Relaxed structures: Al(111) on YF3(111) (β-YF3 structure)

The metal film is strained to fit the substrate, and the learned potential PET-MAD placed it. DFT then relaxed the substrate's upper half and the film's two nearest planes, with the rest of the film rigid.

The strained film alone (64 Al atoms), relaxed in r2SCAN+rVV10:
64
Lattice="7.7072 0 0 -2.8039 15.4464 0 0 0 29.2109" pbc="T T F"
Al 5.477 0.245 16.8
Al 0.48 1.185 16.8
Al 3.188 2.16 16.814
Al 5.904 3.138 16.809
Al 0.905 4.08 16.808
Al 3.626 5.036 16.806
Al 6.33 6.049 16.809
Al 1.341 7.001 16.802
Al 4.077 7.912 16.799
Al -0.948 8.954 16.812
Al 1.772 9.903 16.805
Al 4.508 10.815 16.803
Al -0.493 11.826 16.817
Al 2.235 12.806 16.799
Al 4.929 13.731 16.811
Al -0.046 14.704 16.829
Al 2.125 0.842 19.046
Al 4.84 1.813 19.04
Al -0.152 2.775 19.038
Al 2.56 3.738 19.047
Al 5.276 4.712 19.045
Al 0.284 5.667 19.038
Al 2.999 6.629 19.039
Al 5.716 7.601 19.043
Al 0.721 8.569 19.037
Al 3.446 9.523 19.029
Al -1.557 10.502 19.049
Al 1.16 11.466 19.045
Al 3.868 12.421 19.041
Al -1.122 13.393 19.048
Al 1.604 14.362 19.042
Al 4.315 15.327 19.038
Al 3.774 0.499 21.266
Al 6.489 1.464 21.266
Al 1.496 2.429 21.266
Al 4.211 3.395 21.266
Al -0.781 4.36 21.266
Al 1.934 5.326 21.266
Al 4.649 6.291 21.266
Al -0.343 7.256 21.266
Al 2.372 8.222 21.266
Al 5.087 9.187 21.266
Al 0.094 10.153 21.266
Al 2.809 11.118 21.266
Al -2.183 12.083 21.266
Al 0.532 13.049 21.266
Al 3.247 14.014 21.266
Al -1.745 14.98 21.266
Al 5.438 0.177 23.569
Al 0.446 1.142 23.569
Al 3.16 2.108 23.569
Al 5.875 3.073 23.569
Al 0.883 4.038 23.569
Al 3.598 5.004 23.569
Al 6.313 5.969 23.569
Al 1.321 6.935 23.569
Al 4.036 7.9 23.569
Al -0.956 8.865 23.569
Al 1.759 9.831 23.569
Al 4.473 10.796 23.569
Al -0.519 11.762 23.569
Al 2.196 12.727 23.569
Al 4.911 13.692 23.569
Al -0.081 14.658 23.569

The substrate's slab alone (72 F and 24 Y atoms), relaxed in r2SCAN+rVV10:
96
Lattice="7.7072 0 0 -2.8039 15.4464 0 0 0 29.2109" pbc="T T F"
F -0.987 6.795 5.5
F 1.465 14.518 5.5
F 1.054 1.328 5.818
F 3.506 9.052 5.818
F 6.737 3.662 6.091
F 4.523 5.338 6.112
F 1.482 11.386 6.091
F -0.733 13.062 6.112
Y 4.762 7.451 6.529
Y -0.494 15.174 6.529
F 4.141 1.261 6.56
F -1.115 8.984 6.56
F 2.615 3.462 6.693
F 5.067 11.185 6.693
Y 0.454 7.324 7.004
Y 2.905 15.047 7.004
Y 4.776 3.373 7.166
Y -0.479 11.096 7.166
F 6.476 1.601 7.388
F 2.681 6.955 7.369
F 1.22 9.325 7.388
F -2.574 14.678 7.369
Y 0.62 2.959 7.475
Y 3.072 10.682 7.475
F 0.86 5.274 7.773
F 3.312 12.997 7.773
F 6.22 6.739 8.098
F 0.965 14.463 8.098
F 2.011 1.221 8.188
F 4.463 8.944 8.188
F 6.459 3.982 8.595
F 1.204 11.705 8.595
F 4.11 4.926 8.676
F -1.146 12.649 8.676
F 4.42 2.166 9.217
F 0.817 7.484 9.17
F -0.836 9.89 9.217
F 3.269 15.207 9.17
F 1.962 3.548 9.325
F 4.414 11.271 9.325
Y 2.243 5.787 9.659
Y 4.695 13.51 9.659
F 0.08 1.859 9.787
F 2.531 9.582 9.787
F 4.093 7.111 9.885
F -1.162 14.835 9.885
Y 5.788 5.578 10.058
Y 0.533 13.301 10.058
Y 2.265 1.579 10.375
Y 4.717 9.302 10.375
F 3.97 0.038 10.596
F 0.277 5.317 10.629
F -1.285 7.761 10.596
F 2.729 13.04 10.629
Y 5.826 1.395 10.816
Y 0.571 9.118 10.816
F 6.123 3.598 11.156
F 0.867 11.321 11.156
F 3.645 4.946 11.255
F 1.982 7.387 11.299
F -1.61 12.669 11.255
F 4.434 15.11 11.299
F 3.944 2.236 11.784
F -1.312 9.959 11.784
F 1.581 3.168 11.873
F 4.033 10.892 11.873
F 6.063 5.908 12.283
F 0.807 13.631 12.283
F 1.837 0.418 12.361
F 4.289 8.141 12.361
F 7.194 1.879 12.712
F 1.938 9.603 12.712
Y -0.274 4.183 13.036
Y 2.178 11.906 13.036
F 5.379 0.195 13.118
F 1.572 5.537 13.074
F 0.124 7.918 13.118
F 4.024 13.261 13.074
Y 3.271 3.765 13.304
Y -1.984 11.488 13.304
Y 2.351 7.541 13.453
Y 4.803 15.264 13.453
F 5.433 3.678 13.788
F 0.177 11.401 13.788
F 3.916 5.882 13.887
Y 5.746 7.421 13.923
F -1.339 13.605 13.887
Y 0.49 15.145 13.923
F 3.53 1.807 14.356
F 1.322 3.485 14.4
F -1.725 9.53 14.356
F 3.774 11.208 14.4
F -0.717 5.815 14.663
F 1.735 13.538 14.663
F 1.338 0.343 14.961
F 3.79 8.066 14.961

The strained film alone (64 Al atoms), relaxed in r2SCAN+rVV10:
64
Lattice="7.7072 0 0 -2.8039 15.4464 0 0 0 29.2109" pbc="T T F"
Al 5.299 0.404 17.412
Al 0.306 1.369 17.412
Al 3.021 2.334 17.412
Al 5.736 3.3 17.412
Al 0.744 4.265 17.412
Al 3.459 5.231 17.412
Al 6.174 6.196 17.412
Al 1.182 7.161 17.412
Al 3.896 8.127 17.412
Al -1.096 9.092 17.412
Al 1.619 10.058 17.412
Al 4.334 11.023 17.412
Al -0.658 11.988 17.412
Al 2.057 12.954 17.412
Al 4.772 13.919 17.412
Al -0.22 14.885 17.412
Al 6.933 0.023 19.649
Al 1.941 0.988 19.649
Al 4.655 1.954 19.649
Al -0.337 2.919 19.649
Al 2.378 3.884 19.649
Al 5.093 4.85 19.649
Al 0.101 5.815 19.649
Al 2.816 6.781 19.649
Al 5.531 7.746 19.649
Al 0.539 8.711 19.649
Al 3.253 9.677 19.649
Al -1.739 10.642 19.649
Al 0.976 11.608 19.649
Al 3.691 12.573 19.649
Al -1.301 13.538 19.649
Al 1.414 14.504 19.649
Al 3.594 0.649 21.879
Al 6.309 1.614 21.879
Al 1.317 2.579 21.879
Al 4.032 3.545 21.879
Al 6.747 4.51 21.879
Al 1.755 5.476 21.879
Al 4.47 6.441 21.879
Al -0.523 7.407 21.879
Al 2.192 8.372 21.879
Al 4.907 9.337 21.879
Al -0.085 10.303 21.879
Al 2.63 11.268 21.879
Al 5.345 12.233 21.879
Al 0.353 13.199 21.879
Al 3.068 14.164 21.879
Al -1.925 15.13 21.879
Al 5.258 0.327 24.183
Al 0.266 1.292 24.183
Al 2.981 2.258 24.183
Al 5.696 3.223 24.183
Al 0.704 4.188 24.183
Al 3.419 5.154 24.183
Al 6.134 6.119 24.183
Al 1.141 7.085 24.183
Al 3.856 8.05 24.183
Al -1.136 9.015 24.183
Al 1.579 9.981 24.183
Al 4.294 10.946 24.183
Al -0.698 11.912 24.183
Al 2.017 12.877 24.183
Al 4.732 13.843 24.183
Al -0.26 14.808 24.183
